Relaxed structures: Pnma LaYO3(100) on P4/nmm NdOCl(001)

2 cells of LaYO3(100) on 6 of NdOCl(001), with [001] along [110]; the film is strained by +0.8% and −2.8% in the plane and +1.0% along its normal. The learned potential PET-MAD placed the film on the substrate, for up to three pairs of terminations. DFT then relaxed up to 6 Å on each side of the interface, with the rest of the substrate held and the rest of the film rigid, and the same atoms of each slab alone.

The interface (36 Cl, 24 La, 36 Nd, 108 O and 24 Y atoms), relaxed in r2SCAN+rVV10:
228
Lattice="4.0312 4.0312 0 -12.0936 12.0936 0 0 0 51.2" pbc="T T F"
Cl -2.016 4.033 6.526
Cl 2.015 4.033 6.526
Cl -6.047 8.064 6.526
Cl -2.016 8.064 6.526
Cl -10.078 12.095 6.526
Cl -6.047 12.095 6.526
Nd 0.002 2.016 7.964
Nd -4.029 6.047 7.964
Nd 0.002 6.047 7.964
Nd -8.06 10.078 7.964
Nd -4.029 10.078 7.964
Nd -8.06 14.109 7.964
O -2.011 2.016 9.207
O -4.026 4.032 9.209
O 0.005 4.032 9.209
O -6.042 6.048 9.207
O -2.011 6.048 9.207
O -8.057 8.064 9.209
O -4.026 8.064 9.209
O -10.073 10.079 9.207
O -6.042 10.079 9.207
O -12.089 12.095 9.209
O -8.057 12.095 9.209
O -10.073 14.11 9.207
Nd -2.013 4.033 10.446
Nd 2.018 4.033 10.446
Nd -6.044 8.064 10.446
Nd -2.013 8.064 10.446
Nd -10.075 12.095 10.446
Nd -6.044 12.095 10.446
Cl 0 2.016 11.839
Cl -4.031 6.047 11.839
Cl 0 6.047 11.839
Cl -8.062 10.078 11.839
Cl -4.031 10.078 11.839
Cl -8.062 14.109 11.839
Cl -2.016 4.031 13.571
Cl 2.016 4.031 13.571
Cl -6.047 8.062 13.571
Cl -2.016 8.062 13.571
Cl -10.078 12.094 13.571
Cl -6.047 12.094 13.571
Nd 0 2.016 14.901
Nd -4.031 6.047 14.901
Nd 0 6.047 14.901
Nd -8.062 10.078 14.901
Nd -4.031 10.078 14.901
Nd -8.062 14.109 14.901
O 0 0 16.087
O -2.016 2.016 16.087
O 2.016 2.016 16.087
O -4.031 4.031 16.087
O 0 4.031 16.087
O -6.047 6.047 16.087
O -2.016 6.047 16.087
O -8.062 8.062 16.087
O -4.031 8.062 16.087
O -10.078 10.078 16.087
O -6.047 10.078 16.087
O -8.062 12.094 16.087
Nd -2.016 4.031 17.273
Nd 2.016 4.031 17.273
Nd -6.047 8.062 17.273
Nd -2.016 8.062 17.273
Nd -10.078 12.094 17.273
Nd -6.047 12.094 17.273
Cl 0 2.016 18.604
Cl -4.031 6.047 18.604
Cl 0 6.047 18.604
Cl -8.062 10.078 18.604
Cl -4.031 10.078 18.604
Cl -8.062 14.109 18.604
Cl -2.016 4.031 20.336
Cl 2.016 4.031 20.336
Cl -6.047 8.062 20.336
Cl -2.016 8.062 20.336
Cl -10.078 12.094 20.336
Cl -6.047 12.094 20.336
Nd -4.053 6.023 21.65
Nd -0.005 2.012 21.673
Nd 0.005 6.028 21.663
Nd -8.064 10.07 21.672
Nd -4.048 10.08 21.663
Nd -8.05 14.119 21.731
O 0.001 4.018 22.834
O -2.03 6.034 22.813
O -4.042 8.045 22.813
O -0.024 8.033 22.843
O -6.058 10.076 22.833
O -2.043 10.052 22.843
O 0.015 0.028 22.907
O 2.001 2.017 22.873
O 2.018 6.037 22.899
O -10.048 10.09 22.906
O -8.059 12.076 22.871
O -4.039 12.093 22.899
Nd -2.036 4.053 24.015
Nd -6.023 8.038 24.016
Nd -2.036 8.039 24.028
Nd 2.009 4.022 24.074
Nd -10.063 12.105 24.081
Nd -6.054 12.083 24.072
Cl -4.067 6.007 25.328
Cl -8.093 14.072 25.294
Cl -0.163 5.86 25.409
Cl -4.218 9.91 25.409
Cl 0.072 2.359 25.598
Cl -7.719 10.147 25.596
O 3.426 4.182 27.578
O -5.893 13.506 27.584
O 0.36 7.619 27.721
O -2.459 10.442 27.715
O -2.992 7.085 28.144
O -9.242 12.928 28.099
La -1.638 2.348 28.31
La -7.727 8.439 28.311
Y 1.985 2.852 28.477
Y -1.059 6.093 28.496
Y -3.983 9.019 28.495
Y -7.224 12.063 28.478
O 0.796 4.797 28.686
La -4.592 5.49 28.689
O -5.278 10.873 28.687
La -10.797 11.377 28.716
O 0.251 2.127 29.713
O -1.807 4.33 29.738
O -5.74 8.267 29.74
O -7.944 10.327 29.715
O 3.026 3.214 30.338
O -6.864 13.101 30.341
O -0.766 7.02 30.399
O -3.042 9.31 30.391
O -4.137 5.938 31.12
O -10.204 11.966 31.132
La 0.268 4.312 31.166
La -5.765 10.344 31.166
Y -0.117 0.873 31.529
Y -3.134 3.929 31.512
Y -6.145 6.941 31.516
Y -9.204 9.959 31.526
O 1.897 5.921 31.801
O -4.153 11.972 31.799
La -2.554 7.521 31.881
La -8.629 13.543 31.882
O 0.672 2.56 32.745
O -1.473 4.699 32.742
O -5.374 8.607 32.745
O -7.52 10.745 32.742
O 3.566 3.684 33.389
O -0.327 7.597 33.395
O -2.481 9.731 33.389
O -6.373 13.644 33.395
O -3.171 6.902 34.236
O -9.218 12.949 34.236
La -1.56 2.471 34.264
La -7.607 8.518 34.264
Y 1.885 2.89 34.603
Y -1.136 5.912 34.6
Y -4.162 8.937 34.603
Y -7.183 11.959 34.6
La -4.746 5.322 34.935
La -10.793 11.368 34.935
O 0.895 4.923 34.962
O -5.152 10.969 34.962
O 0.207 2.091 35.814
O -1.945 4.227 35.805
O -5.84 8.138 35.814
O -7.992 10.274 35.805
O 3.091 3.221 36.463
O -0.803 7.133 36.454
O -2.956 9.268 36.463
O -6.85 13.18 36.454
La 0.292 4.312 37.334
O -4.144 5.929 37.304
La -5.754 10.359 37.334
O -10.191 11.976 37.304
Y -0.128 0.873 37.667
Y -3.154 3.896 37.665
Y -6.175 6.92 37.667
Y -9.201 9.943 37.665
O 1.868 5.894 38.03
La -2.567 7.511 38.003
O -4.178 11.941 38.03
La -8.614 13.558 38.003
O 0.672 2.56 38.878
O -1.473 4.699 38.876
O -5.374 8.607 38.878
O -7.52 10.745 38.876
O 3.566 3.684 39.522
O -0.327 7.597 39.528
O -2.481 9.731 39.522
O -6.373 13.644 39.528
La -1.568 2.466 40.374
O -3.149 6.926 40.44
La -7.615 8.512 40.374
O -9.196 12.973 40.44
Y 1.892 2.913 40.754
Y -1.114 5.922 40.751
Y -4.154 8.96 40.754
Y -7.161 11.969 40.751
La -4.771 5.304 41.096
La -10.818 11.351 41.096
O 0.892 4.921 41.162
O -5.155 10.967 41.162
O 0.201 2.001 41.874
O -2.029 4.232 41.874
O -5.846 8.048 41.874
O -8.076 10.279 41.874
O 3.202 3.279 42.542
O -0.75 7.23 42.542
O -2.845 9.326 42.542
O -6.796 13.277 42.542
La 0.381 4.407 43.61
O -4.258 5.816 43.586
La -5.666 10.454 43.61
O -10.305 11.862 43.586
Y -0.102 1.032 43.744
Y -2.995 3.924 43.745
Y -6.148 7.079 43.744
Y -9.042 9.971 43.745
La -2.671 7.401 43.985
La -8.717 13.447 43.985
O 1.947 5.972 44.119
O -4.1 12.018 44.119
O 1.296 2.483 44.607
O -1.546 5.321 44.606
O -4.75 8.53 44.607
O -7.592 11.368 44.606

The strained slab of Pnma LaYO3(100) alone (24 La, 72 O and 24 Y atoms), relaxed in r2SCAN+rVV10:
120
Lattice="4.0312 4.0312 0 -12.0936 12.0936 0 0 0 30.24" pbc="T T F"
O 3.474 4.274 6.657
O 0.249 7.501 6.658
O -2.572 10.321 6.657
O -5.798 13.547 6.658
O -3.114 6.958 7.114
O -9.161 13.005 7.114
La -1.692 2.333 7.281
La -7.739 8.38 7.281
Y 2.019 2.882 7.5
Y -1.144 6.045 7.499
Y -4.028 8.929 7.5
Y -7.19 12.092 7.499
O 0.741 4.766 7.622
O -5.306 10.813 7.622
La -4.687 5.387 7.661
La -10.734 11.433 7.661
O 0.249 2.155 8.712
O -1.87 4.274 8.711
O -5.798 8.202 8.712
O -7.917 10.321 8.711
O 2.979 3.213 9.373
O -0.815 7.004 9.374
O -3.068 9.26 9.373
O -6.862 13.051 9.374
O -4.17 5.904 10.102
O -10.217 11.951 10.102
La 0.248 4.274 10.152
La -5.799 10.321 10.152
Y -0.128 0.859 10.505
Y -3.168 3.898 10.501
Y -6.175 6.906 10.505
Y -9.214 9.945 10.501
O 1.869 5.895 10.777
O -4.177 11.942 10.777
La -2.593 7.481 10.878
La -8.64 13.528 10.878
O 0.649 2.535 11.731
O -1.496 4.673 11.728
O -5.397 8.582 11.731
O -7.543 10.72 11.728
O 3.543 3.659 12.374
O -0.35 7.572 12.38
O -2.504 9.706 12.374
O -6.397 13.619 12.38
La -1.583 2.446 13.249
O -3.195 6.877 13.222
La -7.63 8.493 13.249
O -9.241 12.924 13.222
Y 1.861 2.865 13.589
Y -1.159 5.887 13.586
Y -4.185 8.912 13.589
Y -7.206 11.934 13.586
O 0.872 4.897 13.948
La -4.77 5.297 13.921
O -5.175 10.944 13.948
La -10.816 11.343 13.921
O 0.184 2.066 14.8
O -1.969 4.202 14.791
O -5.863 8.113 14.8
O -8.015 10.248 14.791
O 3.067 3.196 15.449
O -0.827 7.108 15.439
O -2.979 9.242 15.449
O -6.873 13.155 15.439
La 0.269 4.287 16.32
O -4.167 5.904 16.29
La -5.778 10.334 16.32
O -10.214 11.951 16.29
Y -0.151 0.848 16.653
Y -3.177 3.87 16.651
Y -6.198 6.895 16.653
Y -9.224 9.917 16.651
O 1.845 5.869 17.016
La -2.59 7.486 16.989
O -4.202 11.916 17.016
La -8.637 13.532 16.989
O 0.649 2.535 17.864
O -1.496 4.673 17.861
O -5.397 8.582 17.864
O -7.543 10.72 17.861
O 3.543 3.659 18.507
O -0.35 7.572 18.513
O -2.504 9.706 18.507
O -6.397 13.619 18.513
La -1.591 2.44 19.36
O -3.172 6.901 19.426
La -7.638 8.487 19.36
O -9.219 12.947 19.426
Y 1.869 2.888 19.74
Y -1.137 5.897 19.736
Y -4.178 8.934 19.74
Y -7.184 11.944 19.736
O 0.869 4.895 20.148
La -4.794 5.279 20.082
O -5.178 10.942 20.148
La -10.841 11.325 20.082
O 0.177 1.976 20.86
O -2.052 4.207 20.86
O -5.869 8.023 20.86
O -8.099 10.253 20.86
O 3.179 3.254 21.527
O -0.773 7.205 21.528
O -2.868 9.301 21.527
O -6.82 13.252 21.528
La 0.357 4.382 22.595
O -4.281 5.79 22.572
La -5.689 10.428 22.595
O -10.328 11.837 22.572
Y -0.125 1.007 22.73
Y -3.018 3.899 22.731
Y -6.172 7.054 22.73
Y -9.065 9.946 22.731
La -2.694 7.375 22.971
La -8.741 13.422 22.971
O 1.923 5.947 23.105
O -4.123 11.993 23.105
O 1.273 2.458 23.593
O -1.569 5.296 23.592
O -4.774 8.504 23.593
O -7.616 11.343 23.592
